Relaxed structures from a DFT study of interstitial H in amorphous In-Ga oxide (In:Ga = 3:1)

They can include metastable forms and reference structures, such as a clean host or a free molecule. Learned potentials proposed many of the starting structures, and made any amorphous part.

A periodic cell (Ga18HIn54O108, charge -1), relaxed in HSE06:
181
Lattice="13.2113 0 0 0 13.2113 0 0 0 13.2113" pbc="T T T"
In 6.224 7.555 0.104
O 12.378 11.536 0.219
O 1.794 12.057 0.214
O 11.63 1.124 0.418
O 1.009 1.435 0.598
O 3.038 3.6 0.567
O 9.597 3.618 0.604
O 12.155 8.793 0.574
In 8.51 9.959 0.636
In 7.776 0.473 0.759
In 5.452 11.12 0.766
O 7.627 6.031 0.877
O 1.609 6.966 1.136
In 2.776 0.353 1.238
O 12.215 5.507 1.179
In 0.697 10.536 1.236
In 3.297 8.303 1.303
In 10.861 12.386 1.34
O 5.829 3.946 1.478
O 7.335 11.702 1.546
O 7.542 8.435 1.808
Ga 12.876 1.696 1.855
O 5.019 7.073 1.856
O 10.164 7.152 1.926
O 4.768 9.698 2.027
O 6.718 1.548 2.149
O 4.42 12.458 2.128
O 9.298 0.194 2.23
Ga 0.343 6.231 2.236
Ga 2.662 3.426 2.312
In 10.704 4.567 2.276
O 9.803 10.568 2.254
Ga 5.089 5.342 2.422
Ga 8.435 6.709 2.426
In 11.202 8.975 2.572
O 2.192 9.848 2.579
O 3.609 1.811 2.748
O 12.196 0.172 2.836
O 11.655 2.774 2.784
O 1.088 2.622 3.047
In 7.27 3.368 3.029
O 12.762 10.39 3.043
O 8.817 4.845 3.063
O 3.412 4.916 3.056
O 12.818 7.659 3.185
O 1.775 12.747 3.212
In 6.163 8.86 3.325
Ga 8.507 11.825 3.297
In 5.424 0.61 3.471
In 3.372 11.276 3.635
O 0.802 5.286 3.766
O 6.174 4.964 3.894
In 10.579 1.118 3.983
In 1.067 8.928 4.143
O 8.153 7.273 4.19
In 13.194 12.055 4.183
In 2.31 1.254 4.325
O 8.829 2.363 4.295
O 2.867 7.841 4.29
O 11.273 5.025 4.402
O 7.844 10.086 4.436
O 7.098 12.712 4.369
O 9.869 12.335 4.48
In 12.995 3.589 4.579
O 10.697 8.635 4.612
O 4.902 10.4 4.734
O 5.993 2.201 4.842
In 2.58 5.813 4.799
O 5.661 7.689 4.913
O 3.899 0.011 4.993
In 11.883 6.939 5.008
Ga 8.941 8.682 5.072
O 1.388 10.786 5.248
O 11.428 2.478 5.536
In 9.737 3.922 5.461
In 6.87 6.14 5.494
O 3.099 3.825 5.584
In 7.692 1.194 5.747
O 0.455 7.687 5.746
O 12.185 12.916 5.73
O 1.106 1.977 5.786
Ga 4.85 3.242 5.843
In 4.167 8.663 5.829
In 6.673 11.125 5.919
O 8.7 5.51 6.471
In 10.29 12.059 6.458
O 0.502 4.456 6.573
O 5.841 4.556 6.629
O 3.224 6.641 6.72
O 9.377 0.619 6.827
O 8.947 8.381 6.914
In 12.731 1.212 7.045
O 8.482 2.902 7.018
O 11.328 6.32 6.955
O 6.326 13.059 6.958
In 4.269 0.105 7.111
Ga 1.949 3.285 7.111
O 4.206 2.134 7.247
O 5.686 9.765 7.281
In 1.382 10.929 7.33
O 3 9.304 7.401
O 8.328 11.242 7.423
In 1.557 7.813 7.46
O 6.362 6.844 7.654
Ga 9.695 6.836 7.678
Ga 12.658 5.347 7.76
O 11.242 10.915 7.808
O 3.21 11.786 7.821
In 4.591 5.684 8.001
In 7.624 4.47 8.143
O 0.469 12.666 8.228
Ga 9.579 1.827 8.292
O 0.359 9.367 8.293
O 1.02 2.129 8.396
Ga 6.495 8.482 8.385
O 11.413 1.81 8.527
O 2.959 4.228 8.493
In 9.577 9.845 8.538
O 0.561 6.504 8.745
Ga 4.156 10.332 8.703
In 7.216 12.604 8.839
O 11.873 4.506 9.131
O 8.913 5.927 9.139
O 10.496 7.956 9.199
In 4.408 2.68 9.31
O 5.869 4.345 9.273
Ga 1.57 0.411 9.534
O 8.797 0.631 9.524
O 7.845 9.049 9.546
O 5.352 11.638 9.476
O 3.377 0.799 9.646
O 8.809 3.222 9.572
In 12.398 11.424 9.6
O 6.045 1.274 9.743
In 12.55 8.095 9.738
O 5.221 8.861 9.722
O 4.037 6.378 9.947
In 12.781 2.789 9.988
In 2.056 5.494 10.08
O 3.008 9.775 10.147
In 10.209 4.587 10.317
O 10.33 10.698 10.316
In 8.779 7.501 10.749
O 1.187 12.121 10.681
Ga 3.687 8.102 10.814
O 7.602 11.929 10.825
In 7.633 2.004 10.923
O 12.827 9.764 10.946
In 6.348 10.287 10.863
O 11.7 12.931 10.915
O 0.836 1.435 10.999
O 1.052 4.055 11.034
O 1.924 7.346 11.005
In 4.845 0.117 11.12
In 9.626 12.56 11.067
In 5.568 5.242 11.168
O 4.171 3.393 11.277
O 11.212 3.099 11.392
O 6.926 6.893 11.43
O 12.29 6.995 11.562
In 2.476 10.906 11.754
O 9.6 5.757 11.947
O 7.137 3.799 11.992
In 2.169 2.69 12.14
O 4.572 11.5 12.14
In 11.21 10.06 12.206
In 0.053 13.185 12.336
O 9.056 1.142 12.355
O 9.627 8.574 12.442
O 6.325 1.086 12.514
In 0.7 7.758 12.604
O 4.308 8.215 12.569
O 3.648 1.132 12.691
Ga 10.471 2.287 12.824
H 4.949 5.613 12.781
O 6.708 9.698 12.8
O 9.711 11.492 12.944
Ga 8.325 4.762 13.007
O 1.857 9.404 13.111
In 5.076 2.771 13.19
In 10.966 6.947 13.191

A periodic cell (Ga18HIn54O108, charge -1), relaxed in r2SCAN:
181
Lattice="13.2113 0 0 0 13.2113 0 0 0 13.2113" pbc="T T T"
In 4.973 2.784 0.021
H 6.836 12.266 0.043
In 6.254 7.622 0.219
O 12.339 11.528 0.236
O 1.754 12.09 0.174
O 11.566 1.119 0.434
In 7.675 0.529 0.628
O 0.953 1.461 0.613
O 9.57 3.619 0.64
O 2.963 3.675 0.602
O 12.195 8.755 0.563
In 8.518 9.912 0.751
In 5.508 11.18 0.802
O 7.648 5.988 0.948
O 12.269 5.447 1.122
O 1.616 6.957 1.096
In 0.701 10.533 1.219
In 2.74 0.354 1.253
In 3.302 8.285 1.282
O 5.838 3.997 1.405
In 10.784 12.363 1.369
O 4.908 6.935 1.676
Ga 12.807 1.697 1.873
O 7.587 8.314 1.896
O 4.806 9.611 1.89
O 10.218 7.02 1.968
O 9.07 0.031 2.136
O 6.619 1.555 2.077
Ga 0.367 6.201 2.191
O 9.935 10.485 2.231
O 7.2 11.01 2.204
O 4.386 12.457 2.154
In 10.729 4.605 2.277
Ga 2.607 3.461 2.36
Ga 5.089 5.333 2.438
Ga 8.451 6.673 2.508
In 11.248 8.913 2.586
O 2.225 9.888 2.563
O 3.588 1.831 2.73
O 12.128 0.159 2.833
O 11.626 2.777 2.833
In 7.27 3.343 2.992
O 1.054 2.594 3.068
O 3.454 4.875 3.137
O 12.81 10.345 3.059
O 8.858 4.776 3.187
O 12.858 7.617 3.179
O 1.729 12.782 3.194
In 6.316 9.254 3.317
Ga 8.437 11.816 3.368
In 5.398 0.613 3.486
O 0.846 5.226 3.686
In 3.311 11.328 3.708
O 6.256 5.027 3.84
In 1.112 8.921 4.112
In 10.634 1.094 4.161
O 2.936 7.844 4.212
In 13.162 12.046 4.168
In 2.291 1.276 4.336
O 8.831 2.292 4.254
O 8.398 7.205 4.302
O 11.318 5.06 4.406
O 9.875 12.299 4.445
O 7.067 12.763 4.44
In 12.99 3.602 4.595
O 10.807 8.705 4.69
O 7.967 10.115 4.654
O 4.931 10.477 4.719
O 5.967 2.251 4.794
In 2.532 5.846 4.81
O 5.822 7.847 4.797
O 3.864 0.023 5.022
In 11.922 6.957 5.039
Ga 9.041 8.687 5.163
O 1.414 10.814 5.23
In 9.681 3.978 5.345
In 6.901 6.223 5.462
O 11.417 2.546 5.606
O 3.063 3.845 5.588
In 7.67 1.222 5.748
O 0.596 7.571 5.702
O 12.117 12.986 5.668
O 1.09 1.976 5.818
Ga 4.824 3.278 5.812
In 4.24 8.652 5.761
In 6.677 11.171 5.99
O 5.836 4.611 6.547
O 8.732 5.527 6.509
In 10.253 12.011 6.452
O 0.529 4.48 6.561
O 3.289 6.686 6.689
O 9.444 0.644 6.752
O 8.444 2.89 6.956
O 11.366 6.393 6.999
O 8.958 8.392 7.002
O 6.305 13.109 6.982
In 12.712 1.222 7.061
Ga 1.959 3.278 7.116
In 4.246 0.152 7.161
O 4.161 2.189 7.24
O 3.029 9.343 7.325
O 5.69 9.787 7.3
In 1.38 10.943 7.328
In 1.611 7.826 7.477
O 8.336 11.276 7.486
O 6.367 6.881 7.628
Ga 9.717 6.843 7.736
Ga 12.679 5.356 7.755
O 11.26 10.9 7.804
O 3.181 11.825 7.865
In 4.607 5.692 7.966
In 7.644 4.48 8.074
Ga 9.586 1.837 8.242
O 0.44 12.697 8.194
O 0.363 9.356 8.268
O 1.023 2.151 8.426
Ga 6.518 8.505 8.395
O 2.957 4.255 8.504
O 11.407 1.803 8.555
In 9.582 9.843 8.585
O 0.6 6.493 8.738
Ga 4.158 10.342 8.678
In 7.197 12.641 8.85
O 11.863 4.518 9.113
O 5.886 4.309 9.176
O 8.86 5.963 9.184
In 4.376 2.722 9.339
O 10.503 7.95 9.257
Ga 1.544 0.442 9.529
O 8.797 0.662 9.49
O 8.838 3.252 9.497
O 5.327 11.662 9.473
O 7.838 9.045 9.61
In 12.39 11.434 9.613
O 3.355 0.855 9.667
O 6.016 1.307 9.661
In 12.573 8.079 9.737
O 5.227 8.871 9.722
In 12.75 2.798 9.996
O 4.101 6.359 9.965
In 2.078 5.485 10.101
O 2.985 9.769 10.095
In 10.203 4.624 10.313
O 10.33 10.716 10.338
O 1.156 12.122 10.633
In 7.612 2.087 10.835
In 8.75 7.503 10.809
Ga 3.708 8.111 10.783
O 7.569 11.972 10.819
O 1.93 7.371 10.946
In 6.314 10.32 10.911
O 11.67 12.963 10.917
O 0.795 1.434 11.017
In 5.664 5.24 11.042
O 12.828 9.754 10.97
In 4.852 0.13 11.111
O 1.021 4.069 11.053
In 9.593 12.585 11.083
O 4.235 3.642 11.33
O 11.201 3.144 11.418
O 6.857 6.844 11.536
O 12.313 6.942 11.537
In 2.47 10.921 11.715
O 7.187 3.936 11.887
O 9.604 5.778 11.962
O 4.543 11.493 12.118
In 2.031 2.708 12.239
In 11.182 10.056 12.233
O 9.017 1.21 12.296
O 6.249 1.324 12.363
In 0.006 13.18 12.352
O 4.325 8.083 12.515
O 9.627 8.542 12.495
In 0.708 7.779 12.57
O 3.573 1.188 12.673
Ga 10.441 2.307 12.828
O 6.759 9.662 12.818
Ga 8.339 4.785 13.024
O 9.64 11.479 12.952
O 1.89 9.415 13.088
In 11.004 6.916 13.191

A periodic cell (Ga18HIn54O108, charge -1), relaxed in HSE06:
181
Lattice="13.2113 0 0 0 13.2113 0 0 0 13.2113" pbc="T T T"
H 6.845 12.272 0.052
In 6.258 7.622 0.21
O 12.341 11.524 0.248
O 1.754 12.082 0.195
O 11.556 1.111 0.433
In 7.657 0.548 0.633
O 0.939 1.444 0.631
O 9.597 3.633 0.617
O 2.924 3.678 0.601
O 12.199 8.758 0.557
In 8.52 9.908 0.751
In 5.515 11.177 0.811
O 7.646 5.972 0.941
O 12.276 5.47 1.137
O 1.623 6.975 1.11
In 0.701 10.527 1.224
In 2.739 0.348 1.253
In 3.313 8.295 1.258
O 5.819 3.967 1.401
In 10.774 12.346 1.365
O 4.895 6.919 1.639
Ga 12.786 1.68 1.874
O 10.212 7.028 1.942
O 7.572 8.308 1.878
O 4.804 9.615 1.899
O 9.059 0.006 2.112
O 6.66 1.554 2.125
Ga 0.375 6.217 2.207
O 9.947 10.468 2.211
O 7.204 10.994 2.208
O 4.391 12.463 2.155
In 10.743 4.602 2.265
Ga 2.609 3.453 2.364
Ga 5.096 5.325 2.416
Ga 8.454 6.669 2.491
In 11.258 8.909 2.575
O 2.222 9.877 2.573
O 3.569 1.818 2.727
O 12.109 0.154 2.843
O 11.635 2.784 2.825
In 7.282 3.354 2.989
O 1.055 2.605 3.086
O 3.477 4.851 3.147
O 12.816 10.348 3.058
O 8.879 4.767 3.168
O 12.861 7.625 3.19
O 1.727 12.771 3.209
In 6.32 9.248 3.316
Ga 8.416 11.843 3.365
In 5.394 0.628 3.486
O 0.865 5.242 3.704
In 3.32 11.32 3.683
O 6.283 5.041 3.804
In 1.106 8.928 4.127
In 10.643 1.096 4.176
In 13.158 12.039 4.172
In 2.273 1.269 4.329
O 8.844 2.294 4.259
O 8.364 7.21 4.279
O 2.911 7.839 4.264
O 11.325 5.065 4.399
O 7.053 12.764 4.446
O 9.85 12.319 4.455
In 12.992 3.616 4.595
O 10.786 8.677 4.659
O 7.952 10.106 4.659
O 4.916 10.48 4.724
O 5.964 2.243 4.816
In 2.57 5.829 4.807
O 5.802 7.852 4.793
O 3.86 0.038 5.002
In 11.914 6.961 5.042
Ga 9.03 8.675 5.148
O 1.392 10.817 5.248
In 9.69 3.98 5.333
In 6.885 6.226 5.446
O 11.428 2.549 5.586
O 3.068 3.836 5.613
In 7.677 1.223 5.739
O 0.537 7.641 5.725
O 12.117 12.986 5.669
O 1.104 1.962 5.832
Ga 4.823 3.26 5.843
In 4.235 8.666 5.764
In 6.686 11.162 5.996
O 5.821 4.626 6.526
O 8.717 5.52 6.485
In 10.24 12.02 6.455
O 0.513 4.467 6.579
O 3.264 6.672 6.7
O 9.427 0.638 6.76
O 8.455 2.888 6.945
O 11.355 6.361 6.99
O 8.982 8.387 6.986
O 6.312 13.094 6.986
In 4.259 0.137 7.104
In 12.725 1.211 7.064
Ga 1.945 3.282 7.127
O 4.186 2.162 7.263
O 3.037 9.339 7.337
O 5.69 9.798 7.305
In 1.395 10.947 7.338
In 1.601 7.837 7.461
O 8.334 11.273 7.49
O 6.345 6.895 7.612
Ga 9.719 6.84 7.728
Ga 12.68 5.364 7.771
O 11.239 10.913 7.803
O 3.196 11.838 7.859
In 4.605 5.693 7.955
In 7.654 4.471 8.051
Ga 9.583 1.829 8.244
O 0.446 12.685 8.219
O 0.383 9.369 8.28
O 1.016 2.141 8.434
Ga 6.507 8.508 8.396
O 11.409 1.811 8.533
O 2.966 4.244 8.511
In 9.578 9.839 8.579
O 0.605 6.511 8.741
Ga 4.162 10.353 8.69
In 7.188 12.639 8.857
O 5.896 4.307 9.14
O 11.872 4.529 9.136
O 8.867 5.952 9.168
O 10.511 7.948 9.244
In 4.38 2.717 9.348
O 8.788 0.656 9.495
O 8.833 3.241 9.483
O 5.329 11.659 9.495
Ga 1.541 0.447 9.559
O 7.845 9.023 9.596
In 12.371 11.438 9.605
O 3.338 0.886 9.739
O 6.013 1.303 9.691
In 12.57 8.096 9.734
O 5.237 8.883 9.732
In 12.746 2.802 9.988
O 4.12 6.36 9.954
In 2.099 5.482 10.101
O 3.003 9.776 10.117
In 10.19 4.604 10.3
O 10.313 10.71 10.329
O 1.165 12.133 10.666
In 7.613 2.083 10.84
In 8.761 7.501 10.798
Ga 3.721 8.109 10.787
O 7.574 11.958 10.809
O 12.801 9.775 10.944
In 6.318 10.324 10.916
O 11.657 12.932 10.926
O 0.75 1.433 11.034
O 1.054 4.051 11.034
In 5.709 5.238 11
O 1.966 7.342 10.978
In 4.843 0.147 11.133
In 9.583 12.568 11.084
O 4.287 3.674 11.32
O 11.187 3.127 11.397
O 6.874 6.838 11.541
O 12.336 6.977 11.543
In 2.48 10.929 11.727
O 7.237 3.949 11.85
O 9.629 5.786 11.94
O 4.538 11.525 12.144
In 11.18 10.057 12.225
O 9.003 1.205 12.3
In 1.975 2.688 12.271
O 6.234 1.349 12.383
In 13.205 13.156 12.351
O 4.342 8.12 12.515
O 9.635 8.539 12.478
In 0.729 7.769 12.578
O 3.552 1.215 12.69
Ga 10.438 2.297 12.817
O 6.763 9.672 12.818
O 9.649 11.458 12.944
Ga 8.365 4.798 13.006
O 1.882 9.421 13.085
In 4.937 2.815 13.201
In 11.016 6.931 13.181
